Relaxed structures from a DFT study of one added water molecule (whole or as two hydroxyls) in amorphous In-Ga-Zn oxide (In:Ga:Zn = 5:1:3)

They can include metastable forms and reference structures, such as a clean host or a free molecule. Learned potentials proposed many of the starting structures, and made any amorphous part.

A periodic cell (Ga8H2In40O97Zn24), relaxed in r2SCAN:
171
Lattice="12.8931 0 0 0 12.8931 0 0 0 12.8931" pbc="T T T"
In 9.573 8.501 0.024
In 5.77 10.319 0.145
In 0.815 10.693 0.094
Zn 10.763 12.358 0.053
O 11.688 1.308 0.337
Zn 2.662 5.692 0.308
In 6.321 6.834 0.374
O 1.396 2.578 0.624
O 8.764 12.449 0.561
Zn 0.239 4.095 0.749
O 4.813 12.094 0.692
O 4.202 6.942 0.753
O 0.24 8.832 0.851
O 2.007 12.26 0.936
Zn 8.028 1.338 0.951
O 9.485 2.714 1.112
H 11.095 6.614 1.116
O 12.006 11.386 1.096
O 5.415 2.167 1.164
O 8.253 7.131 1.151
In 3.331 2.432 1.263
O 6.944 4.713 1.262
In 9.077 4.853 1.318
O 1.004 5.747 1.329
O 7.28 10.006 1.523
O 4.529 9.626 1.816
O 10.659 6.203 1.916
Zn 0.954 7.537 2.008
O 9.939 9.265 2.017
In 8.89 11.204 2.205
Zn 11.831 9.78 2.257
In 3.604 11.681 2.302
In 11.154 1.738 2.389
Ga 4.204 7.846 2.413
O 12.195 3.731 2.504
O 7.383 1.079 2.805
O 3.751 0.907 2.944
O 2.663 3.479 2.976
O 5.488 6.612 3.037
Zn 5.617 1.711 3.06
In 9.07 7.57 3.14
O 2.502 7.816 3.052
O 9.959 12.852 3.17
O 0.096 1.147 3.271
In 6.68 4.926 3.332
In 12.099 5.678 3.387
O 12.431 7.774 3.403
In 6.236 9.856 3.353
O 8.743 5.321 3.455
H 3.15 1.128 3.677
In 0.857 3.041 3.787
O 2.295 11.133 3.893
O 5.404 3.43 3.982
O 5.217 11.617 3.967
Ga 8.597 1.41 4.112
O 10.116 2.452 4.071
O 11.96 10.698 4.103
O 8.116 10.842 4.156
Zn 3.671 4.357 4.251
O 7.324 8.182 4.281
O 4.646 8.738 4.258
In 0.508 12.339 4.344
Zn 2.814 9.347 4.421
O 0.954 5.279 4.58
Zn 2.089 6.801 4.684
Ga 5.502 7.196 4.93
O 10.063 8.18 4.978
In 10.257 11.918 5.039
In 9.449 4.109 5.209
O 11.197 5.228 5.24
In 12.199 8.769 5.217
O 7.749 2.859 5.268
O 3.824 6.089 5.258
Zn 6.721 12.168 5.271
O 2.105 0.475 5.417
O 6.549 5.591 5.413
O 1.473 8.455 5.542
In 3.689 12.038 5.455
O 8.433 0.256 5.591
In 8.319 9.349 5.777
O 11.939 0.005 5.939
O 0.707 2.973 5.912
In 5.899 3.587 6.103
O 5.204 0.325 6.212
O 3.668 3.541 6.16
Zn 10.173 6.788 6.418
Zn 2.4 2.067 6.525
In 0.142 5.227 6.572
O 3.638 10.241 6.562
In 11.992 2.01 6.744
O 5.717 7.922 6.687
O 6.779 10.687 6.69
O 9.582 10.821 6.693
Ga 3.555 5.266 6.949
O 12.545 10.031 6.87
Zn 8.245 1.676 6.973
O 10.029 2.634 6.975
O 8.991 5.297 7.005
O 12.021 7.105 7.038
Ga 5.299 9.64 7.228
In 7.155 6.436 7.291
In 1.709 9.502 7.312
O 8.612 8.032 7.412
O 1.97 5.84 7.599
Zn 12.636 11.966 7.631
O 6.386 2.347 7.698
O 5.248 5.11 7.719
Ga 4.987 1.055 7.884
Zn 10.857 10.02 7.865
Zn 8.139 11.705 7.941
O 12.176 4.049 8.091
O 3.186 1.418 8.209
O 1.45 11.363 8.405
O 12.683 1.002 8.461
In 9.973 4.062 8.55
O 8.639 0.648 8.658
Zn 11.663 7.209 8.934
O 2.047 8.545 9.073
O 5.28 9.744 9.057
O 11.275 11.557 9.097
O 5.872 0.328 9.297
O 6.942 6.8 9.349
O 10.669 8.809 9.323
In 1.836 0.285 9.446
In 10.671 0.628 9.388
In 8.562 8.638 9.45
O 8.099 3.86 9.607
O 8.199 10.663 9.553
O 10.29 5.814 9.749
In 7.068 2.017 9.822
In 5.389 5.188 9.799
In 2.015 6.515 9.762
In 0.119 3.443 9.932
Zn 5.336 11.482 9.915
O 10.888 2.665 10.022
Zn 5.427 8.137 10.04
O 1.998 4.418 10.081
O 4.093 6.73 10.132
In 1.988 10.261 10.252
O 3.411 11.89 10.259
O 12.777 6.594 10.391
O 5.207 3.226 10.459
Zn 11.342 10.252 10.575
O 1.29 1.881 10.704
In 8.333 5.693 10.728
In 3.139 2.97 11.038
O 0.14 9.522 11.161
O 9.948 0.397 11.319
O 8.513 7.737 11.31
O 0.833 12.153 11.303
Ga 11.274 5.688 11.388
In 8.465 11.748 11.356
O 6.404 11.722 11.583
O 6.449 5.436 11.68
O 12.197 4.117 11.879
O 1.94 7.15 11.918
O 7.15 1.852 12.011
Ga 0.181 7.847 12.007
O 5.615 8.508 11.993
O 9.974 10.356 11.973
In 10.425 2.627 12.075
O 3.667 1.279 12.175
O 9.645 4.794 12.173
O 2.82 10.018 12.2
Zn 3.293 12.168 12.205
Zn 3.56 8.236 12.265
Zn 5.589 0.664 12.539
O 11.32 7.209 12.494
In 5.913 3.605 12.626
In 0.791 0.856 12.661
O 3.751 4.135 12.776

A periodic cell (Ga8H2In40O97Zn24), relaxed in HSE06:
171
Lattice="12.8931 0 0 0 12.8931 0 0 0 12.8931" pbc="T T T"
In 9.577 8.482 0.014
In 0.821 10.701 0.087
Zn 10.751 12.39 0.052
In 5.778 10.328 0.159
O 11.694 1.332 0.338
Zn 2.687 5.719 0.286
In 6.339 6.853 0.32
O 1.405 2.582 0.598
O 8.768 12.436 0.567
O 4.8 12.087 0.67
Zn 0.254 4.104 0.763
O 4.242 6.955 0.754
Zn 8.05 1.34 0.932
O 0.245 8.853 0.868
O 1.999 12.263 0.942
O 12.012 11.408 1.049
O 9.496 2.731 1.09
H 11.086 6.604 1.143
O 8.242 7.154 1.144
O 5.389 2.192 1.156
In 3.32 2.447 1.268
O 6.939 4.736 1.261
In 9.061 4.858 1.318
O 1.031 5.756 1.293
O 7.26 10.024 1.546
O 4.524 9.626 1.816
O 10.646 6.192 1.93
Zn 0.933 7.525 2.016
O 9.932 9.271 2.006
Zn 11.814 9.835 2.221
In 8.871 11.206 2.212
In 3.609 11.692 2.291
In 11.155 1.75 2.391
Ga 4.208 7.847 2.418
O 12.21 3.737 2.521
O 7.389 1.107 2.788
O 3.76 0.908 2.93
Zn 5.622 1.742 3.043
O 2.653 3.451 3.001
O 2.503 7.807 3.044
O 5.446 6.601 3.085
In 9.062 7.584 3.133
O 9.964 12.846 3.168
O 0.079 1.156 3.286
In 6.672 4.961 3.33
In 12.065 5.656 3.428
O 12.449 7.715 3.439
In 6.228 9.852 3.366
O 8.726 5.33 3.454
H 3.162 1.112 3.664
In 0.85 3.039 3.81
O 2.3 11.141 3.875
O 10.085 2.473 4.034
O 5.428 3.452 3.988
O 5.212 11.611 3.962
Ga 8.59 1.412 4.105
O 11.98 10.703 4.083
O 8.109 10.841 4.151
Zn 3.681 4.341 4.259
O 7.336 8.192 4.267
O 4.642 8.743 4.262
In 0.521 12.349 4.336
Zn 2.797 9.345 4.388
O 0.931 5.263 4.609
Zn 2.06 6.798 4.677
Ga 5.454 7.184 4.952
O 10.073 8.175 4.968
In 10.271 11.931 5.031
In 9.432 4.102 5.216
In 12.206 8.782 5.194
O 7.751 2.854 5.291
O 11.179 5.199 5.259
O 3.793 6.083 5.276
Zn 6.73 12.149 5.281
O 2.129 0.462 5.39
O 6.54 5.595 5.427
In 3.7 12.022 5.446
O 1.475 8.469 5.54
O 8.445 0.258 5.576
In 8.329 9.344 5.762
O 11.952 0 5.926
O 0.7 2.945 5.921
In 5.909 3.599 6.112
O 5.208 0.279 6.238
O 3.683 3.53 6.163
Zn 10.181 6.776 6.407
Zn 2.412 2.049 6.513
In 0.14 5.216 6.596
O 3.639 10.249 6.572
O 5.71 7.919 6.689
O 6.795 10.663 6.683
O 9.599 10.81 6.66
In 11.998 1.994 6.762
O 12.551 10.018 6.855
Zn 8.255 1.67 6.973
O 10.049 2.637 6.972
Ga 3.548 5.249 6.956
O 8.988 5.292 7.014
O 12.021 7.074 7.048
Ga 5.304 9.641 7.223
In 7.16 6.446 7.283
In 1.713 9.509 7.307
O 8.604 8.038 7.406
O 1.968 5.803 7.625
Zn 12.626 11.959 7.642
O 6.374 2.344 7.696
O 5.239 5.105 7.722
Ga 4.99 1.045 7.888
Zn 10.866 10.01 7.852
Zn 8.179 11.681 7.939
O 12.19 4.036 8.113
O 3.184 1.387 8.194
O 1.441 11.358 8.415
O 12.651 0.977 8.464
O 8.65 0.638 8.645
In 9.988 4.048 8.551
Zn 11.669 7.195 8.941
O 5.294 9.748 9.048
O 2.032 8.552 9.065
O 11.255 11.548 9.092
O 5.861 0.352 9.324
O 6.949 6.778 9.338
O 10.669 8.796 9.306
In 1.85 0.277 9.45
In 10.662 0.619 9.401
In 8.576 8.627 9.444
O 8.129 3.831 9.618
O 8.214 10.642 9.552
In 7.05 2.029 9.826
In 5.386 5.197 9.792
O 10.303 5.79 9.757
In 2.018 6.525 9.773
Zn 5.342 11.485 9.924
O 10.899 2.652 10.039
In 0.124 3.455 9.953
Zn 5.423 8.14 10.03
O 1.983 4.439 10.135
O 4.095 6.73 10.113
In 1.98 10.257 10.247
O 3.408 11.876 10.25
O 12.781 6.612 10.413
O 5.192 3.251 10.461
Zn 11.328 10.234 10.567
O 1.299 1.885 10.677
In 8.341 5.673 10.712
In 3.131 2.982 11.057
O 0.138 9.536 11.171
O 9.932 0.374 11.313
O 8.526 7.712 11.291
O 0.861 12.172 11.31
Ga 11.277 5.704 11.4
In 8.47 11.72 11.357
O 6.424 11.697 11.589
O 6.461 5.432 11.667
O 12.191 4.13 11.885
O 1.954 7.187 11.911
O 7.12 1.866 12.014
Ga 0.19 7.862 12.018
O 5.621 8.529 11.988
O 9.952 10.319 11.963
In 10.453 2.664 12.08
O 3.649 1.288 12.172
O 9.644 4.817 12.184
O 2.8 10.032 12.191
Zn 3.273 12.171 12.196
Zn 3.567 8.269 12.294
Zn 5.563 0.683 12.54
O 11.328 7.217 12.51
In 5.904 3.622 12.631
In 0.793 0.861 12.66
O 3.756 4.139 12.78

A periodic cell (Ga8H2In40O97Zn24), relaxed in r2SCAN:
171
Lattice="12.8931 0 0 0 12.8931 0 0 0 12.8931" pbc="T T T"
In 9.731 8.468 0.066
In 5.777 10.139 0.122
In 0.951 10.599 0.08
O 3.942 3.889 0.163
O 11.475 1.518 0.406
In 6.323 6.908 0.363
O 1.482 2.639 0.494
Zn 0.145 4.084 0.639
O 8.86 12.652 0.631
O 4.116 6.601 0.726
H 3.058 9.757 0.79
O 4.654 11.77 0.75
O 1.877 12.39 0.775
O 12.863 9.107 1.005
O 6.006 1.875 1.127
Zn 2.799 5.186 1.136
O 8.257 7.252 1.146
Zn 7.958 1.405 1.322
O 6.956 4.837 1.289
Zn 0.994 7.493 1.269
In 3.351 2.231 1.389
O 9.346 2.834 1.384
In 9.139 5.027 1.365
O 0.932 5.623 1.528
O 5.52 8.587 1.639
O 7.216 10.502 1.554
O 2.748 9.956 1.728
O 10.57 6.413 2.035
O 9.942 9.411 2.043
H 2.496 9.068 2.236
In 8.923 11.348 2.277
Ga 4.214 7.532 2.396
In 3.466 11.902 2.42
In 11.098 1.869 2.497
O 12.167 3.742 2.461
Zn 11.83 9.422 2.591
O 2.41 7.771 2.718
O 2.717 3.765 2.789
O 3.778 0.984 2.985
In 9.121 7.604 3.146
O 7.388 0.861 3.196
Zn 5.624 1.573 3.174
In 12.139 5.791 3.223
O 10.03 0.016 3.289
O 0.155 1.204 3.261
O 5.019 6.134 3.322
In 6.289 9.762 3.297
In 6.671 4.892 3.353
O 8.656 5.34 3.533
O 12.548 7.837 3.554
In 0.922 3.179 3.687
O 5.457 3.353 3.991
O 2.246 11.261 4.04
O 5.139 11.48 3.969
O 4.57 8.634 4.107
Zn 3.78 4.559 4.153
O 11.924 10.742 4.156
O 8.153 10.82 4.24
O 7.298 8.124 4.266
Ga 8.68 1.4 4.355
O 10.258 2.407 4.404
Zn 1.895 6.974 4.444
O 0.94 5.325 4.521
In 0.46 12.428 4.477
Zn 2.963 9.505 4.626
O 10.029 8.244 5.024
In 9.436 4.213 5.144
Ga 5.283 7.14 5.061
In 10.224 11.842 5.143
O 11.201 5.285 5.168
Zn 6.745 12.13 5.18
O 7.826 2.873 5.42
O 3.581 6.275 5.407
In 12.181 8.776 5.358
O 6.447 5.596 5.518
O 1.501 8.576 5.509
In 3.651 12.202 5.46
O 8.46 0.194 5.767
O 0.685 3.018 5.804
In 8.256 9.299 5.836
O 1.911 0.353 5.856
O 11.877 0.016 6.029
O 3.643 3.598 6.015
In 5.86 3.58 6.112
O 5.262 0.358 6.175
Zn 2.374 2.153 6.446
Zn 10.162 6.782 6.362
In 0.084 5.222 6.491
O 3.608 10.304 6.518
In 11.994 2.057 6.682
O 5.689 7.986 6.721
O 6.727 10.687 6.738
O 9.531 10.756 6.811
Ga 3.452 5.241 6.938
O 12.535 10.105 6.944
O 9.029 5.278 6.986
O 12.011 7.16 6.977
Zn 8.193 1.663 7.083
In 7.134 6.42 7.348
In 1.668 9.541 7.324
Ga 5.229 9.701 7.261
O 10.077 2.251 7.455
O 8.598 7.998 7.501
O 1.848 5.652 7.646
O 6.349 2.395 7.733
Zn 12.681 12.076 7.687
O 5.093 5.109 7.803
Ga 5.019 1.075 7.859
O 12.13 4.038 8.048
Zn 10.884 10.155 8
Zn 8.056 11.673 7.97
O 3.255 1.551 8.118
O 12.868 1.209 8.461
O 1.456 11.347 8.516
In 9.987 4.087 8.583
O 8.387 0.582 8.764
Zn 11.552 7.279 8.844
O 2.146 8.428 8.971
O 4.948 9.824 9.106
O 11.28 11.786 9.11
In 1.952 0.375 9.207
In 10.476 0.821 9.245
O 5.715 0.401 9.388
O 6.806 6.814 9.367
O 8.031 4.003 9.48
In 8.673 8.685 9.525
O 10.764 8.944 9.45
O 7.993 10.633 9.629
O 10.284 5.88 9.742
In 1.974 6.312 9.665
In 7.019 2.096 9.846
In 0.092 3.223 9.91
In 5.316 5.162 9.876
Zn 5.401 8.134 9.938
Zn 5.352 11.536 9.973
O 2.004 4.205 10.123
O 12.857 6.665 10.118
In 2.373 10.09 10.15
O 10.832 2.724 10.164
O 3.952 6.703 10.304
O 3.293 11.983 10.359
O 5.172 3.206 10.588
In 8.3 5.724 10.737
Zn 11.496 10.651 10.734
O 1.33 1.589 10.819
O 0.336 9.714 11.026
O 9.8 0.441 11.196
In 3.104 2.896 11.299
O 8.528 7.751 11.345
Ga 11.254 5.656 11.376
In 8.442 11.749 11.393
Ga 0.085 7.943 11.503
O 12.374 4.266 11.743
O 6.436 5.446 11.697
O 6.375 11.791 11.696
O 7.674 2.292 11.856
O 5.547 8.436 11.854
O 9.981 10.407 12.023
In 9.85 2.544 12.091
Zn 3.541 7.75 12.093
O 2.97 9.864 12.148
O 9.657 4.807 12.191
O 1.652 7.308 12.195
O 11.379 7.322 12.217
O 12.44 12.01 12.223
Zn 3.292 12.254 12.249
O 3.871 1.238 12.386
In 0.545 0.931 12.74
In 6.075 3.562 12.687
Zn 5.675 0.4 12.809
Zn 10.701 12.575 12.823

A periodic cell (Ga8H2In40O97Zn24), relaxed in HSE06:
171
Lattice="12.8931 0 0 0 12.8931 0 0 0 12.8931" pbc="T T T"
In 9.708 8.469 0.042
In 0.81 10.682 0.07
O 3.935 3.862 0.178
In 5.757 10.122 0.183
O 11.465 1.545 0.404
In 6.337 6.884 0.385
O 1.461 2.663 0.49
H 3.013 9.849 0.641
O 8.848 12.632 0.63
Zn 0.139 4.12 0.657
O 4.655 11.784 0.73
O 4.123 6.552 0.792
O 1.81 12.412 0.83
O 6.024 1.866 1.073
O 8.295 7.23 1.109
O 0.04 9.189 1.124
Zn 2.798 5.151 1.214
Zn 7.964 1.402 1.31
O 9.339 2.849 1.346
O 6.941 4.848 1.297
In 3.307 2.206 1.366
In 9.124 5.026 1.371
Zn 1.042 7.548 1.362
O 0.929 5.657 1.551
O 7.192 10.512 1.582
O 5.637 8.487 1.672
O 3.117 9.872 1.673
O 9.935 9.408 2.027
O 10.562 6.376 2.069
H 2.599 9.154 2.134
In 8.913 11.344 2.279
Ga 4.236 7.545 2.421
In 3.467 11.9 2.394
In 11.092 1.875 2.488
O 12.17 3.742 2.473
Zn 11.808 9.435 2.642
O 2.694 3.727 2.807
O 2.442 7.792 2.804
O 3.797 0.977 2.93
Zn 5.627 1.598 3.12
In 9.148 7.608 3.132
O 7.389 0.886 3.177
In 12.139 5.784 3.238
O 10.042 0.003 3.263
O 0.134 1.208 3.276
In 6.312 9.739 3.324
In 6.657 4.923 3.36
O 4.988 6.115 3.363
O 8.634 5.334 3.535
O 12.538 7.824 3.578
In 0.897 3.167 3.704
O 5.491 3.356 3.995
O 2.249 11.228 3.984
O 5.145 11.462 3.956
O 4.611 8.622 4.132
Zn 3.792 4.507 4.155
O 8.163 10.831 4.23
O 11.938 10.755 4.186
Ga 8.655 1.417 4.346
O 10.203 2.433 4.335
O 7.382 8.141 4.251
O 0.915 5.298 4.542
Zn 1.89 6.934 4.479
Zn 2.926 9.45 4.541
In 0.477 12.423 4.456
O 10.069 8.241 5.028
In 9.424 4.218 5.136
Ga 5.222 7.104 5.104
In 10.247 11.88 5.127
O 11.196 5.259 5.177
Zn 6.756 12.112 5.185
O 7.832 2.882 5.447
O 3.555 6.238 5.437
In 12.21 8.763 5.381
In 3.677 12.137 5.437
O 6.436 5.596 5.541
O 1.513 8.556 5.539
O 8.475 0.205 5.747
O 1.957 0.316 5.789
O 0.691 2.991 5.815
In 8.308 9.308 5.812
O 11.904 0.028 6.02
O 3.659 3.559 6.001
In 5.873 3.583 6.12
O 5.259 0.295 6.201
Zn 10.184 6.768 6.346
Zn 2.393 2.103 6.42
In 0.066 5.197 6.499
O 3.628 10.279 6.511
In 12.035 2.04 6.738
O 5.681 7.96 6.726
O 6.761 10.658 6.713
O 9.558 10.772 6.771
Ga 3.442 5.177 6.94
O 9.037 5.284 6.987
O 12.019 7.128 6.995
O 12.573 10.085 6.953
Zn 8.214 1.672 7.072
Ga 5.26 9.688 7.248
In 7.151 6.442 7.338
In 1.717 9.558 7.32
O 10.113 2.258 7.462
O 8.584 8.017 7.5
O 1.842 5.615 7.634
O 6.336 2.386 7.727
Zn 12.678 12.079 7.692
O 5.066 5.07 7.809
Ga 5.024 1.053 7.86
Zn 10.902 10.162 7.963
Zn 8.078 11.672 7.952
O 3.259 1.525 8.102
O 12.147 4.031 8.078
O 0.01 1.186 8.469
O 1.444 11.358 8.518
In 10.002 4.09 8.585
O 8.384 0.603 8.737
Zn 11.578 7.275 8.868
O 2.159 8.47 8.997
O 5.044 9.814 9.085
O 11.248 11.804 9.086
In 1.961 0.389 9.215
In 10.445 0.824 9.259
O 5.723 0.413 9.402
O 6.775 6.779 9.354
O 10.76 8.947 9.41
O 8.055 4.007 9.471
In 8.687 8.711 9.502
In 1.977 6.314 9.601
O 8.063 10.655 9.615
In 7.017 2.106 9.828
O 10.303 5.874 9.756
In 0.092 3.247 9.949
In 5.323 5.152 9.86
Zn 5.391 8.135 9.956
Zn 5.314 11.542 9.978
O 1.994 4.224 10.149
O 0.016 6.698 10.142
O 10.842 2.713 10.176
In 2.241 10.136 10.178
O 3.932 6.663 10.291
O 3.287 11.984 10.316
O 5.164 3.221 10.597
In 8.288 5.729 10.719
Zn 11.416 10.629 10.687
O 1.325 1.613 10.818
O 0.241 9.715 11.037
O 9.737 0.453 11.188
In 3.103 2.91 11.304
O 8.516 7.758 11.299
Ga 11.22 5.67 11.411
In 8.418 11.737 11.404
Ga 0.102 7.944 11.535
O 6.43 5.46 11.698
O 6.366 11.733 11.698
O 7.67 2.341 11.817
O 12.357 4.298 11.757
O 5.423 8.442 11.894
O 9.947 10.389 12.013
In 9.823 2.571 12.077
Zn 3.565 7.555 12.097
O 9.631 4.832 12.192
O 11.382 7.34 12.233
O 2.752 10.13 12.186
O 12.401 12.087 12.164
O 1.674 7.449 12.296
Zn 3.236 12.217 12.251
O 3.815 1.22 12.371
In 0.532 0.965 12.739
In 6.069 3.57 12.684
Zn 5.633 0.391 12.771
Zn 10.673 12.634 12.803
